Relaxed crystal structures

PrMgSi2 (I41/amd), relaxed in r2SCAN:
{"group": "I4_1/amd", "origin": 2, "cell": {"a": 4.289, "c": 36.731}, "sites": [["Pr", "8e", 0, 0.25, 0.2977], ["Mg", "8e", 0, 0.25, 0.1249], ["Si", "8e", 0, 0.25, 0.7641], ["Si", "8e", 0, 0.25, 0.8272]]}

ZrTiSi2 (Pmn21), relaxed in PBEsol:
{"group": "Pmn2_1", "cell": {"a": 3.696, "b": 6.699, "c": 5.14}, "sites": [["Zr", "2a", 0, 0.0754, 0], ["Ti", "2a", 0, 0.5746, 0.2465], ["Si", "2a", 0, 0.2223, 0.515], ["Si", "2a", 0, 0.6906, 0.7311]]}

ErCoSi2 (Cmcm), relaxed in r2SCAN:
{"group": "Cmcm", "cell": {"a": 3.967, "b": 16.171, "c": 3.924}, "sites": [["Er", "4c", 0, 0.109, 0.25], ["Co", "4c", 0, 0.3218, 0.25], ["Si", "4c", 0, 0.4574, 0.25], ["Si", "4c", 0, 0.7501, 0.25]]}

CaYSi2 (Pmma), relaxed in r2SCAN:
{"group": "Pmma", "cell": {"a": 3.836, "b": 4.41, "c": 10.643}, "sites": [["Ca", "2e", 0.25, 0, 0.14], ["Y", "2f", 0.25, 0.5, 0.6386], ["Si", "2e", 0.25, 0, 0.4263], ["Si", "2f", 0.25, 0.5, 0.9288]]}
